Relaxed point defects in LaTlO3 (P63cm)

Each is one defect in a periodic cell, named by the atoms that it adds and removes. Nearby atoms may have rearranged, and its site needn't be the most stable one. Unless it was free, the lattice is the bulk crystal's, which may come from another functional.

One O vacancy (La18O53Tl18, charge +2), loosely relaxed in r2SCAN:
89
Lattice="10.1936 5.8853 0 0 11.7706 0 0 0 12.4481" pbc="T T T"
Tl 2.251 3.895 0.015
Tl 2.25 7.876 0.013
Tl 5.637 9.828 0.009
Tl 5.635 13.715 0.01
O 0 3.923 0.344
O 0 7.85 0.344
O 6.798 7.866 0.273
O 6.797 15.677 0.272
O 3.294 9.97 0.537
O 3.291 13.571 0.544
O 5.543 5.888 2.132
O 9.142 7.695 2.129
O 5.737 9.918 2.148
O 8.929 11.774 2.141
O 5.737 13.627 2.147
O 9.143 15.851 2.128
O 2.369 4.037 2.155
O 2.369 7.738 2.153
La 0.007 3.928 2.935
La 0.007 7.846 2.936
La 6.819 7.85 2.897
La 6.82 15.696 2.896
La 3.486 2.077 3.105
La 3.488 9.694 3.098
La 3.416 5.889 3.291
La 6.833 11.772 3.283
La 10.046 5.889 3.397
O 1.229 1.974 3.986
O 1.23 9.801 3.987
O 4.302 11.77 3.999
O 4.653 3.824 4.077
O 1 5.887 4.057
O 7.792 5.887 4.093
O 4.652 7.95 4.078
O 8.018 9.662 4.065
O 8.018 13.883 4.066
O 3.405 5.887 5.83
O 6.784 11.772 5.797
O 10.148 5.888 5.893
Tl 1.12 1.961 6.165
Tl 4.55 3.967 6.234
Tl 1.137 5.886 6.201
Tl 4.55 7.808 6.234
Tl 1.12 9.814 6.164
Tl 7.918 9.805 6.207
Tl 4.536 11.771 6.157
Tl 7.918 13.74 6.208
Tl 7.892 5.887 6.262
O 3.402 1.986 6.385
O 3.402 9.788 6.393
O 0.005 3.916 6.474
O 0.006 7.858 6.473
O 6.791 3.93 6.562
O 6.791 7.844 6.561
O 1.056 1.848 8.317
O 1.054 9.923 8.316
O 4.7 11.773 8.299
O 4.447 4.068 8.381
O 1.289 5.886 8.362
O 8.048 5.886 8.416
O 4.448 7.706 8.381
O 7.846 9.938 8.367
O 7.846 13.607 8.367
La 3.395 1.966 9.052
La 0 3.923 9.142
La 0 7.849 9.14
La 3.395 9.808 9.054
La 6.785 3.923 9.21
La 6.785 7.852 9.208
La 0.008 11.77 9.495
La 3.391 5.889 9.593
La 6.788 11.773 9.555
O 2.441 11.772 10.166
O 2.201 3.73 10.345
O 5.797 5.887 10.312
O 2.199 8.043 10.342
O 9.016 7.958 10.304
O 5.511 9.697 10.339
O 9.216 11.771 10.3
O 5.508 13.847 10.341
O 9.016 15.583 10.307
O 3.374 5.886 12.131
O 6.79 11.771 12.114
O 0.109 11.772 12.174
Tl 2.302 11.772 12.286
Tl 5.662 5.886 12.438
Tl 9.07 7.864 12.43
Tl 9.072 11.772 12.433
Tl 9.07 15.679 12.431

One O vacancy (La18O53Tl18, charge +1, atomic moments summing to 0.7 μB), loosely relaxed in r2SCAN:
89
Lattice="10.1936 5.8853 0 0 11.7706 0 0 0 12.4481" pbc="T T T"
Tl 2.259 3.902 0.009
Tl 2.257 7.869 0.007
Tl 2.252 11.772 0.011
O 0.002 3.925 0.338
O 0.002 7.85 0.336
O 6.797 7.862 0.27
O 6.796 15.682 0.267
O 3.377 9.84 0.47
O 3.378 13.701 0.472
O 5.542 5.887 2.137
O 9.134 7.713 2.144
O 8.932 11.774 2.143
O 9.134 15.831 2.146
O 2.354 4.058 2.179
O 2.353 7.714 2.176
O 5.768 9.92 2.163
O 5.769 13.625 2.166
La 0.01 3.925 2.937
La 0.012 7.85 2.937
La 6.819 7.852 2.903
La 6.82 15.693 2.906
La 3.484 2.064 3.043
La 3.485 9.707 3.038
La 3.411 5.887 3.303
La 6.83 11.773 3.287
La 10.072 5.887 3.359
O 1.242 1.976 3.987
O 1.244 9.798 3.987
O 4.293 11.77 3.997
O 4.642 3.805 4.078
O 0.99 5.888 4.068
O 7.806 5.888 4.088
O 4.642 7.968 4.078
O 8.023 9.664 4.073
O 8.024 13.882 4.075
O 3.408 5.887 5.838
O 6.774 11.772 5.804
O 10.156 5.887 5.865
Tl 1.129 1.952 6.169
Tl 4.542 3.953 6.237
Tl 1.135 5.887 6.201
Tl 4.542 7.821 6.237
Tl 1.129 9.822 6.169
Tl 7.918 9.805 6.204
Tl 4.524 11.771 6.163
Tl 7.919 13.74 6.206
Tl 7.904 5.887 6.255
O 3.401 1.978 6.412
O 3.4 9.796 6.418
O 0.01 3.907 6.47
O 0.011 7.867 6.472
O 6.789 3.933 6.553
O 6.788 7.841 6.553
O 1.058 1.83 8.325
O 1.057 9.943 8.325
O 4.681 11.772 8.314
O 4.437 4.055 8.382
O 1.284 5.885 8.35
O 8.06 5.887 8.406
O 4.438 7.716 8.382
O 7.849 9.945 8.351
O 7.848 13.599 8.352
La 0.001 3.918 9.135
La 0 7.855 9.135
La 3.38 9.828 9.116
La 3.382 13.717 9.116
La 6.786 3.921 9.195
La 6.785 7.853 9.194
La 0.013 11.771 9.538
La 6.784 11.771 9.55
La 3.381 5.886 9.581
O 2.181 3.757 10.317
O 5.794 5.887 10.304
O 2.18 8.017 10.315
O 9.001 7.987 10.283
O 5.543 9.696 10.309
O 2.424 11.773 10.271
O 9.216 11.772 10.292
O 5.544 13.848 10.306
O 9.001 15.557 10.282
O 3.378 5.886 12.125
O 6.797 11.773 12.112
O 10.176 5.885 12.151
Tl 5.662 5.887 12.437
Tl 9.062 7.867 12.425
Tl 5.645 9.823 12.446
Tl 9.075 11.773 12.43
Tl 5.643 13.722 12.446
Tl 9.06 15.677 12.425

One La vacancy (La17O54Tl18, charge -3), loosely relaxed in r2SCAN:
89
Lattice="10.1936 5.8853 0 0 11.7706 0 0 0 12.4481" pbc="T T T"
Tl 5.645 5.898 0.001
Tl 5.665 13.712 0.001
Tl 9.079 15.707 0.001
O 0.041 7.863 0.21
O 6.765 7.876 0.212
O 3.391 13.693 0.211
O 6.796 3.926 0.276
O 3.398 9.811 0.283
O 2.605 4.096 2.026
O 9.043 7.476 2.027
O 8.742 11.986 2.024
O 5.524 5.9 2.144
O 2.366 7.73 2.104
O 5.717 9.958 2.103
O 2.113 11.746 2.102
O 5.723 13.607 2.145
O 9.141 15.812 2.145
La 3.343 1.994 2.893
La 6.796 3.926 2.925
La 0.003 7.785 2.894
La 6.851 7.883 2.894
La 3.398 9.811 2.936
La 0.013 0.063 3.358
La 3.339 5.868 3.358
La 6.844 11.733 3.359
O 4.63 3.776 4.105
O 7.752 5.878 4.104
O 4.593 7.964 4.067
O 1.202 9.699 4.067
O 4.402 11.768 4.066
O 8.011 13.894 4.107
O 1.432 1.813 4.211
O 1.112 6.218 4.21
O 7.654 9.629 4.209
O 3.432 5.86 5.963
O 10.152 5.872 5.964
O 6.803 11.817 5.964
Tl 4.546 3.904 6.235
Tl 7.902 5.885 6.234
Tl 4.555 7.845 6.198
Tl 1.116 9.793 6.198
Tl 4.522 11.796 6.198
Tl 7.94 13.76 6.236
Tl 1.132 1.994 6.258
Tl 1.109 5.872 6.258
Tl 7.956 9.798 6.257
O 3.398 9.811 6.501
O 6.796 3.927 6.58
O 6.786 7.82 6.631
O 3.429 13.74 6.633
O 10.175 13.758 6.635
O 0.001 3.926 6.653
O 1.06 1.867 8.412
O 4.488 4.049 8.393
O 1.255 5.872 8.412
O 8.056 5.862 8.393
O 4.451 7.727 8.355
O 1.067 9.941 8.355
O 7.88 9.923 8.411
O 4.676 11.764 8.354
O 7.844 13.637 8.394
La 3.398 9.812 9.12
La 6.796 3.927 9.201
La 6.793 7.84 9.196
La 3.41 13.736 9.197
La 10.191 13.742 9.2
La 0.001 3.926 9.368
La 3.403 5.885 9.506
La 10.19 5.885 9.505
La 6.795 11.779 9.505
O 2.289 3.8 10.294
O 5.811 5.885 10.308
O 8.943 7.893 10.293
O 2.208 8.004 10.264
O 5.561 9.682 10.264
O 2.43 11.748 10.264
O 9.158 11.854 10.293
O 5.593 13.864 10.308
O 8.986 15.571 10.307
O 3.407 5.922 12.013
O 0.026 11.747 12.013
O 6.761 11.762 12.012
O 0.001 3.926 12.064
Tl 2.246 3.941 12.438
Tl 2.285 7.855 12.406
Tl 9.085 7.858 12.437
Tl 5.649 9.824 12.406
Tl 9.057 11.747 12.437
Tl 2.261 11.753 12.406

One La vacancy (La17O54Tl18, charge -2, atomic moments summing to 0.9 μB), relaxed in r2SCAN:
89
Lattice="10.1936 5.8853 0 0 11.7706 0 0 0 12.4481" pbc="T T T"
Tl 5.649 5.898 -0.001
Tl 5.662 13.718 -0.001
Tl 9.075 15.703 0
O 0.039 7.855 0.233
O 6.766 7.877 0.23
O 3.387 13.694 0.235
O 6.794 3.927 0.279
O 3.397 9.813 0.285
O 2.563 4.085 2.04
O 9.052 7.508 2.036
O 8.774 11.953 2.033
O 5.522 5.89 2.136
O 2.363 7.735 2.107
O 5.715 9.953 2.106
O 2.118 11.746 2.106
O 5.734 13.61 2.135
O 9.134 15.814 2.137
La 3.359 1.983 2.899
La 6.797 3.926 2.922
La 0.008 7.802 2.904
La 6.837 7.877 2.898
La 3.4 9.811 2.946
La 0.006 0.05 3.342
La 3.352 5.872 3.349
La 6.832 11.742 3.345
O 4.625 3.778 4.103
O 7.758 5.879 4.104
O 4.596 7.969 4.076
O 1.205 9.7 4.075
O 4.397 11.769 4.075
O 8.009 13.887 4.106
O 1.412 1.837 4.213
O 1.105 6.193 4.208
O 7.678 9.638 4.207
O 3.428 5.854 5.949
O 10.153 5.888 5.945
O 6.814 11.814 5.945
Tl 4.545 3.912 6.23
Tl 7.907 5.886 6.231
Tl 4.549 7.842 6.198
Tl 1.121 9.8 6.196
Tl 4.529 11.788 6.195
Tl 7.937 13.752 6.231
Tl 1.129 1.997 6.262
Tl 1.108 5.867 6.258
Tl 7.961 9.796 6.257
O 3.399 9.811 6.506
O 3.424 1.977 6.616
O 6.792 7.818 6.622
O 10.168 13.756 6.619
O 6.797 15.694 6.563
O 0.002 3.923 6.655
O 1.069 9.946 8.348
O 4.677 11.764 8.347
O 1.063 1.861 8.409
O 4.485 4.052 8.382
O 1.257 5.876 8.41
O 8.062 5.859 8.384
O 4.449 7.729 8.351
O 7.876 9.926 8.408
O 7.839 13.632 8.381
La 3.399 9.812 9.124
La 6.794 3.927 9.196
La 6.791 7.837 9.187
La 3.413 13.736 9.188
La 10.191 13.749 9.182
La 0.001 3.926 9.354
La 3.406 5.893 9.514
La 6.789 11.776 9.514
La 10.191 17.649 9.518
O 2.292 3.799 10.295
O 5.81 5.884 10.307
O 8.943 7.891 10.292
O 2.2 8.004 10.272
O 5.565 9.681 10.272
O 2.433 11.754 10.274
O 9.157 11.859 10.293
O 5.594 13.863 10.308
O 8.984 15.568 10.307
O 3.399 5.924 12.028
O 0.032 11.75 12.029
O 6.767 11.755 12.031
O 10.193 9.813 12.071
Tl 2.238 3.94 12.443
Tl 2.282 7.857 12.411
Tl 9.086 7.864 12.44
Tl 5.648 9.818 12.411
Tl 9.063 11.744 12.437
Tl 2.265 11.756 12.412

One Tl vacancy (La18O54Tl17, charge -3), loosely relaxed in r2SCAN:
89
Lattice="10.1936 5.8853 0 0 11.7706 0 0 0 12.4481" pbc="T T T"
O 3.538 2.202 0.347
O 6.785 3.943 0.329
O 6.786 7.83 0.329
O 3.539 9.566 0.345
O 10.19 9.809 0.295
O 10.19 13.734 0.295
O 8.91 11.772 2.135
O 2.288 4.11 2.163
O 5.49 5.887 2.155
O 2.288 7.663 2.162
O 9.114 7.746 2.176
O 5.796 9.955 2.158
O 5.795 13.591 2.16
O 9.112 15.798 2.178
O 2.139 11.771 2.379
La 3.362 9.862 2.806
La 3.362 13.679 2.807
La 10.186 9.81 2.941
La 10.186 13.733 2.941
La 6.78 3.916 2.956
La 6.781 7.856 2.955
La 3.371 5.886 3.339
La 0.058 11.772 3.273
La 6.792 11.773 3.335
O 1.202 2.158 4.09
O 4.597 3.776 4.091
O 0.944 5.887 4.094
O 7.729 5.887 4.098
O 4.597 7.995 4.09
O 1.204 9.615 4.088
O 8.006 9.671 4.087
O 4.43 11.77 4.08
O 8.007 13.871 4.088
O 0.024 11.771 5.817
O 3.385 5.886 5.869
O 6.812 11.771 5.868
Tl 1.138 1.964 6.209
Tl 4.519 3.895 6.211
Tl 1.125 5.886 6.215
Tl 7.958 5.886 6.212
Tl 4.519 7.877 6.21
Tl 1.138 9.808 6.208
Tl 7.934 9.814 6.21
Tl 4.522 11.771 6.204
Tl 7.934 13.729 6.211
O 6.806 7.859 6.521
O 10.187 9.825 6.523
O 10.188 13.719 6.524
O 6.805 15.685 6.52
O 3.387 9.829 6.577
O 3.388 13.714 6.578
O 1.01 1.883 8.344
O 4.474 4.072 8.344
O 8.11 5.886 8.346
O 4.474 7.7 8.343
O 1.01 9.889 8.344
O 7.86 9.955 8.349
O 4.753 11.771 8.339
O 7.86 13.587 8.349
O 1.293 5.885 8.355
La 6.819 7.853 9.137
La 6.819 15.691 9.138
La 0.005 3.927 9.152
La 0.005 7.845 9.153
La 3.369 9.871 9.216
La 3.37 13.669 9.219
La 3.408 5.885 9.52
La 6.805 11.771 9.54
La 0.084 11.771 9.642
O 2.393 11.77 10.005
O 2.178 3.816 10.269
O 5.844 5.886 10.288
O 2.179 7.956 10.268
O 8.964 8.051 10.279
O 5.628 9.67 10.268
O 9.222 11.771 10.303
O 5.629 13.872 10.268
O 8.964 15.493 10.28
O 9.886 5.886 12.036
O 3.418 5.885 12.055
O 6.799 11.771 12.084
Tl 2.278 3.931 12.43
Tl 5.665 5.886 12.437
Tl 2.277 7.839 12.43
Tl 9.041 7.844 12.442
Tl 5.666 9.79 12.428
Tl 9.063 11.771 12.436
Tl 5.666 13.752 12.429
Tl 9.041 15.699 12.443

One Tl vacancy (La18O54Tl17, charge -2, atomic moments summing to 0.8 μB), loosely relaxed in r2SCAN:
89
Lattice="10.1936 5.8853 0 0 11.7706 0 0 0 12.4481" pbc="T T T"
O 6.788 3.933 0.334
O 6.789 7.839 0.335
O 10.185 9.807 0.323
O 10.186 13.736 0.324
O 3.532 2.205 0.413
O 3.536 9.56 0.412
O 2.293 4.113 2.173
O 5.501 5.886 2.161
O 2.292 7.66 2.174
O 9.117 7.739 2.188
O 5.799 9.941 2.169
O 2.157 11.774 2.189
O 8.913 11.77 2.15
O 5.799 13.602 2.169
O 9.116 15.803 2.19
La 3.423 2.003 2.833
La 3.423 9.769 2.829
La 6.791 7.85 2.955
La 10.192 9.804 2.951
La 10.192 13.735 2.952
La 6.792 15.691 2.955
La 3.378 5.886 3.338
La 10.161 5.886 3.283
La 6.789 11.771 3.32
O 1.237 9.694 4.05
O 4.333 11.772 4.04
O 1.237 2.079 4.051
O 4.607 3.784 4.09
O 0.953 5.885 4.093
O 7.762 5.886 4.099
O 4.604 7.988 4.089
O 8.008 9.672 4.087
O 8.008 13.868 4.088
O 0.005 11.771 5.798
O 6.782 11.771 5.834
O 3.391 5.886 5.864
Tl 1.14 1.956 6.191
Tl 4.525 3.911 6.224
Tl 1.127 5.886 6.214
Tl 7.949 5.886 6.234
Tl 4.523 7.863 6.223
Tl 1.14 9.816 6.19
Tl 7.925 9.814 6.208
Tl 4.506 11.771 6.182
Tl 7.925 13.728 6.209
O 6.801 7.853 6.519
O 3.391 9.82 6.547
O 10.19 9.813 6.491
O 3.392 13.725 6.545
O 10.191 13.73 6.491
O 6.802 15.69 6.52
O 1.011 1.872 8.328
O 1.011 9.901 8.328
O 7.856 9.958 8.341
O 4.748 11.773 8.323
O 7.857 13.586 8.343
O 4.474 4.078 8.354
O 1.291 5.885 8.35
O 8.106 5.886 8.363
O 4.473 7.694 8.353
La 0.005 3.921 9.143
La 0.006 7.852 9.143
La 6.816 7.851 9.152
La 3.372 9.865 9.198
La 3.372 13.678 9.198
La 6.817 15.694 9.155
La 3.405 5.886 9.538
La 6.797 11.772 9.547
La 0.084 11.771 9.662
O 2.397 11.771 10.001
O 2.172 3.806 10.282
O 5.839 5.887 10.303
O 2.172 7.967 10.28
O 8.973 8.049 10.281
O 5.617 9.675 10.28
O 9.223 11.772 10.306
O 5.617 13.869 10.281
O 8.974 15.495 10.282
O 3.406 5.885 12.074
O 9.903 5.886 12.081
O 6.799 11.771 12.101
Tl 2.26 3.928 12.434
Tl 5.663 5.886 12.446
Tl 2.261 7.841 12.433
Tl 9.042 7.847 12.442
Tl 5.665 9.797 12.432
Tl 9.065 11.771 12.441
Tl 5.663 13.744 12.433
Tl 9.042 15.695 12.443

One interstitial O atom (La18O55Tl18, charge -2), loosely relaxed in r2SCAN:
91
Lattice="10.1936 5.8853 0 0 11.7706 0 0 0 12.4481" pbc="T T T"
Tl 2.28 3.896 -0.001
Tl 5.656 5.886 0.002
Tl 5.654 9.816 0
Tl 5.652 13.723 0.003
O 0.008 3.914 0.27
O 6.802 7.844 0.275
O 0.009 7.859 0.273
O 6.801 15.696 0.275
O 3.395 9.827 0.355
O 3.395 13.714 0.358
O 2.364 4.048 2.138
O 5.493 5.884 2.135
O 2.365 7.719 2.136
O 9.135 7.667 2.127
O 5.739 9.901 2.132
O 2.093 11.771 2.14
O 8.904 11.774 2.065
O 5.737 13.637 2.136
O 9.135 15.874 2.129
La 6.794 3.931 2.923
La 6.796 7.837 2.923
La 10.183 9.806 2.885
La 10.184 13.737 2.888
La 3.362 9.868 3.058
La 3.359 13.668 3.069
La 3.381 5.884 3.319
La 6.83 11.77 3.309
La 0.064 11.772 3.476
O 4.607 11.763 3.944
O 1.113 2.243 4.018
O 1.12 9.53 4.02
O 4.615 3.798 4.087
O 0.951 5.885 4.051
O 7.711 5.885 4.064
O 4.614 7.97 4.087
O 8.01 9.663 4.065
O 8.01 13.876 4.066
O 2.257 11.781 5.145
O 3.373 5.887 5.861
O 6.763 11.772 5.894
O 9.952 5.886 5.992
Tl 4.349 11.774 6.13
Tl 1.22 1.818 6.161
Tl 4.546 3.969 6.241
Tl 1.091 5.886 6.193
Tl 7.811 5.886 6.239
Tl 4.544 7.807 6.24
Tl 7.944 9.819 6.206
Tl 1.222 9.959 6.159
Tl 7.943 13.725 6.207
O 0.026 3.88 6.525
O 0.025 7.892 6.524
O 3.479 2.091 6.621
O 6.786 7.87 6.57
O 3.478 9.688 6.622
O 6.787 15.673 6.573
O 1.079 9.948 8.349
O 4.669 11.773 8.327
O 1.079 1.825 8.353
O 4.489 4.111 8.422
O 1.293 5.886 8.354
O 8.014 5.886 8.444
O 4.488 7.664 8.42
O 7.865 9.934 8.365
O 7.864 13.613 8.368
La 0.023 3.903 9.123
La 0.023 7.871 9.12
La 3.416 9.808 9.135
La 3.416 13.738 9.135
La 6.8 3.926 9.204
La 6.803 7.852 9.197
La 0.005 11.77 9.482
La 6.776 11.773 9.495
La 3.396 5.887 9.57
O 2.191 3.773 10.309
O 5.814 5.89 10.336
O 2.191 8 10.307
O 9.006 7.994 10.296
O 5.581 9.688 10.311
O 2.446 11.772 10.297
O 9.227 11.773 10.261
O 5.58 13.855 10.313
O 9.006 15.548 10.298
O 0.015 11.77 12.015
O 3.385 5.885 12.097
O 6.794 11.771 12.05
Tl 9.075 7.825 12.434
Tl 2.28 7.873 12.445
Tl 2.265 11.772 12.438
Tl 9.073 11.772 12.382
Tl 9.075 15.717 12.436

One interstitial O atom (La18O55Tl18, charge -1, atomic moments summing to 0.9 μB), loosely relaxed in r2SCAN:
91
Lattice="10.1936 5.8853 0 0 11.7706 0 0 0 12.4481" pbc="T T T"
Tl 5.661 5.887 0.007
Tl 5.644 9.814 0.012
Tl 5.647 13.73 0.009
O 3.386 1.958 0.326
O 6.791 3.921 0.308
O 6.791 7.853 0.31
O 3.385 9.818 0.329
O 10.186 9.811 0.288
O 10.188 13.732 0.282
O 2.341 4.055 2.136
O 2.342 7.726 2.138
O 9.116 7.689 2.13
O 2.083 11.773 2.112
O 8.853 11.776 2.094
O 9.118 15.857 2.129
O 5.495 5.888 2.151
O 5.702 9.927 2.156
O 5.705 13.619 2.152
La 6.78 3.927 2.937
La 6.778 7.848 2.937
La 10.159 9.821 2.896
La 10.159 13.724 2.892
La 3.339 1.936 3.008
La 3.334 9.845 3.017
La 3.372 5.89 3.321
La 6.788 11.772 3.313
La 0.036 11.773 3.391
O 1.101 2.24 4.043
O 1.093 9.533 4.046
O 4.483 11.781 4.026
O 4.589 3.793 4.088
O 0.947 5.888 4.054
O 7.748 5.886 4.088
O 4.588 7.984 4.092
O 7.985 9.679 4.068
O 7.985 13.864 4.069
O 2.378 11.759 4.955
O 3.387 5.886 5.863
O 10.136 5.884 5.913
O 6.766 11.77 5.88
Tl 1.23 1.907 6.166
Tl 4.556 3.959 6.235
Tl 1.109 5.886 6.197
Tl 7.912 5.886 6.227
Tl 4.557 7.811 6.238
Tl 7.937 9.811 6.208
Tl 1.228 9.858 6.17
Tl 4.447 11.769 6.218
Tl 7.938 13.731 6.209
O 0.011 3.911 6.53
O 6.807 7.847 6.548
O 0.012 7.86 6.536
O 6.806 15.695 6.548
O 3.476 2.043 6.619
O 3.477 9.725 6.625
O 1.087 1.824 8.336
O 1.087 9.946 8.338
O 4.491 4.094 8.406
O 1.303 5.884 8.36
O 8.073 5.885 8.387
O 4.493 7.675 8.407
O 7.859 9.935 8.364
O 4.681 11.769 8.383
O 7.86 13.605 8.364
La 0.02 3.91 9.125
La 0.021 7.859 9.129
La 6.814 7.845 9.185
La 3.423 9.796 9.169
La 3.422 13.743 9.166
La 6.813 15.696 9.184
La 0.025 11.77 9.507
La 6.797 11.77 9.531
La 3.409 5.884 9.562
O 2.189 3.779 10.304
O 5.846 5.885 10.332
O 2.191 7.99 10.304
O 9.009 7.989 10.295
O 5.598 9.67 10.318
O 2.439 11.77 10.293
O 9.23 11.769 10.271
O 5.598 13.87 10.315
O 9.008 15.553 10.295
O 0.001 0.001 12.036
O 3.394 5.886 12.093
O 6.784 11.77 12.071
Tl 2.264 3.913 12.441
Tl 9.061 7.834 12.433
Tl 2.267 7.861 12.442
Tl 2.261 11.772 12.425
Tl 9.058 11.771 12.398
Tl 9.061 15.709 12.433

One interstitial La atom (La19O54Tl18, charge +3), loosely relaxed in r2SCAN:
91
Lattice="10.1936 5.8853 0 0 11.7706 0 0 0 12.4481" pbc="T T T"
Tl 8.995 11.771 0.01
O 3.503 13.601 0.012
Tl 2.313 3.866 0.072
Tl 2.314 7.905 0.072
O 0.03 3.958 0.328
O 6.881 4.048 0.344
O 6.883 7.721 0.346
O 0.03 7.812 0.329
La 4.551 11.767 1.328
O 5.541 5.885 2.135
O 9.167 7.72 2.119
O 5.748 9.9 2.068
O 2.244 11.769 2.115
O 8.891 11.771 2.147
O 5.749 13.637 2.067
O 9.166 15.822 2.119
O 2.406 3.925 2.217
O 2.41 7.847 2.214
La 0.014 3.919 2.917
La 6.831 3.943 2.946
La 6.831 7.825 2.948
La 0.015 7.851 2.918
La 3.431 5.885 3.29
La 10.185 5.885 3.315
La 3.338 2.121 3.527
La 3.34 9.649 3.531
La 6.993 11.772 3.556
O 4.525 11.769 3.923
O 7.825 5.883 4.042
O 1.083 2.1 4.143
O 4.699 3.912 4.144
O 0.993 5.886 4.059
O 4.7 7.856 4.146
O 1.084 9.669 4.143
O 8.036 9.682 4.121
O 8.037 13.859 4.122
O 3.374 5.885 5.86
O 10.188 5.886 5.907
O 6.782 11.771 6
O 3.403 9.82 6.06
O 3.401 13.72 6.062
Tl 1.128 5.886 6.226
Tl 7.926 5.885 6.179
Tl 4.538 11.77 6.244
Tl 1.07 1.965 6.29
Tl 4.54 3.984 6.288
Tl 4.54 7.785 6.291
Tl 1.073 9.808 6.292
Tl 7.963 9.77 6.258
Tl 7.964 13.773 6.258
O 6.801 3.945 6.531
O 6.802 7.826 6.53
O 0.011 3.939 6.583
O 0.012 7.835 6.584
O 8.074 5.885 8.329
O 1.129 1.87 8.403
O 4.383 3.994 8.394
O 1.274 5.886 8.408
O 4.381 7.78 8.396
O 1.133 9.903 8.405
O 7.874 9.93 8.377
O 4.542 11.769 8.396
O 7.873 13.612 8.377
La 6.805 3.947 9.101
La 6.805 7.825 9.098
La 0.001 3.946 9.211
La 0.002 7.828 9.21
La 3.368 1.961 9.376
La 3.368 9.812 9.389
La 10.148 5.884 9.468
La 6.777 11.77 9.484
La 3.362 5.885 9.599
O 5.67 9.649 10.212
O 5.665 13.892 10.212
O 5.792 5.886 10.295
O 8.968 7.982 10.29
O 2.28 11.776 10.304
O 8.968 15.558 10.291
O 2.179 3.816 10.392
O 2.177 7.952 10.393
O 9.12 11.772 10.351
O 10.028 5.884 12.037
O 3.374 5.884 12.195
O 6.593 11.769 12.169
Tl 5.84 9.502 12.294
Tl 5.835 14.037 12.294
Tl 5.622 5.885 12.428
Tl 9.104 7.911 12.42
O 3.504 9.943 12.442
Tl 1.93 11.775 12.397
Tl 9.104 15.628 12.42

One interstitial Tl atom (La18O54Tl19, charge +3), loosely relaxed in r2SCAN:
91
Lattice="10.1936 5.8853 0 0 11.7706 0 0 0 12.4481" pbc="T T T"
Tl 2.319 7.904 0.049
Tl 9.006 11.771 0.009
Tl 2.318 3.869 0.05
O 3.567 10.009 0.187
O 3.568 13.534 0.193
O 0.037 3.955 0.314
O 0.038 7.814 0.313
O 6.85 3.973 0.358
O 6.852 7.796 0.36
Tl 4.608 11.769 1.326
O 5.561 5.884 2.12
O 9.162 7.721 2.11
O 5.71 10.01 2.112
O 8.889 11.771 2.128
O 5.714 13.527 2.109
O 9.163 15.821 2.108
O 2.409 3.941 2.165
O 2.414 7.829 2.163
O 2.344 11.771 2.153
La 0.021 3.928 2.91
La 0.024 7.843 2.908
La 6.836 7.826 2.96
La 6.839 15.709 2.954
La 3.434 5.886 3.272
La 0.009 11.772 3.28
La 3.364 2.066 3.406
La 3.363 9.703 3.409
La 6.952 11.771 3.518
O 1.008 5.886 4.038
O 7.831 5.884 4.02
O 4.503 11.769 4.041
O 1.115 2.098 4.099
O 4.694 3.887 4.099
O 4.692 7.88 4.103
O 1.114 9.672 4.099
O 8.043 9.666 4.098
O 8.045 13.873 4.098
O 3.383 5.885 5.827
O 0.002 0.001 5.852
O 6.823 11.771 5.982
Tl 1.08 1.973 6.248
O 3.398 1.969 6.173
Tl 4.545 3.981 6.247
Tl 1.148 5.887 6.219
Tl 7.941 5.886 6.17
Tl 4.545 7.789 6.25
Tl 1.081 9.802 6.247
O 3.398 9.802 6.172
Tl 7.981 9.781 6.242
Tl 4.553 11.771 6.233
Tl 7.981 13.762 6.241
O 6.812 3.942 6.504
O 6.813 7.832 6.506
O 0.028 3.95 6.567
O 0.029 7.825 6.568
O 8.101 5.885 8.325
O 1.087 1.868 8.375
O 4.41 4.047 8.366
O 1.292 5.886 8.427
O 4.413 7.727 8.368
O 1.088 9.907 8.375
O 7.9 9.928 8.374
O 4.608 11.77 8.359
O 7.899 13.616 8.373
La 6.815 3.945 9.088
La 6.819 7.828 9.091
La 3.385 1.957 9.182
La 0.012 3.942 9.211
La 0.011 7.832 9.21
La 3.386 9.815 9.186
La 10.173 5.886 9.494
La 6.785 11.771 9.488
La 3.394 5.888 9.603
O 5.628 9.652 10.168
O 2.357 11.774 10.247
O 5.625 13.89 10.167
O 5.827 5.885 10.312
O 8.98 7.975 10.304
O 8.978 15.567 10.304
O 2.231 3.751 10.396
O 2.229 8.02 10.396
O 9.134 11.772 10.36
O 10.126 5.884 12.09
O 6.576 11.769 12.14
O 3.388 5.885 12.17
Tl 5.794 9.567 12.273
Tl 5.793 13.972 12.272
Tl 5.646 5.885 12.429
Tl 9.109 7.904 12.421
Tl 2.063 11.774 12.373
Tl 9.108 15.636 12.42
